Relaxed structures: Be3AlPBi2

Hydrostatic pressure was applied to Be3AlPBi2. The atoms and the lattice relaxed at each pressure.

Be3AlPBi2 (P-6m2), unstable to distortion according to a learned potential, relaxed in r2SCAN (VASP):
{"group": "P-6m2", "cell": {"a": 3.819, "c": 11.1}, "sites": [["Al", "1a", 0, 0, 0], ["Be", "1d", "1/3", "2/3", 0.5], ["Be", "2i", "2/3", "1/3", 0.3102], ["Bi", "2h", "1/3", "2/3", 0.1896], ["P", "1f", "2/3", "1/3", 0.5]]}

Be3AlPBi2 (P-6m2), at 2 GPa, relaxed in PBE (GPAW):
{"group": "P-6m2", "cell": {"a": 3.778, "c": 11.04}, "sites": [["Al", "1a", 0, 0, 0], ["Be", "1d", "1/3", "2/3", 0.5], ["Be", "2i", "2/3", "1/3", 0.3108], ["Bi", "2h", "1/3", "2/3", 0.1908], ["P", "1f", "2/3", "1/3", 0.5]]}

Be3AlPBi2 (P-6m2), at 4 GPa, relaxed in PBE (GPAW):
{"group": "P-6m2", "cell": {"a": 3.742, "c": 10.938}, "sites": [["Al", "1a", 0, 0, 0], ["Be", "1d", "1/3", "2/3", 0.5], ["Be", "2i", "2/3", "1/3", 0.3106], ["Bi", "2h", "1/3", "2/3", 0.1902], ["P", "1f", "2/3", "1/3", 0.5]]}

Be3AlPBi2 (P-6m2), at 8 GPa, relaxed in PBE (GPAW):
{"group": "P-6m2", "cell": {"a": 3.68, "c": 10.782}, "sites": [["Al", "1a", 0, 0, 0], ["Be", "1d", "1/3", "2/3", 0.5], ["Be", "2i", "2/3", "1/3", 0.3105], ["Bi", "2h", "1/3", "2/3", 0.1894], ["P", "1f", "2/3", "1/3", 0.5]]}

Be3AlPBi2 (P-6m2), at 8 GPa, relaxed in r2SCAN (VASP):
{"group": "P-6m2", "cell": {"a": 3.683, "c": 10.757}, "sites": [["Al", "1a", 0, 0, 0], ["Be", "1d", "1/3", "2/3", 0.5], ["Be", "2i", "2/3", "1/3", 0.31], ["Bi", "2h", "1/3", "2/3", 0.188], ["P", "1f", "2/3", "1/3", 0.5]]}
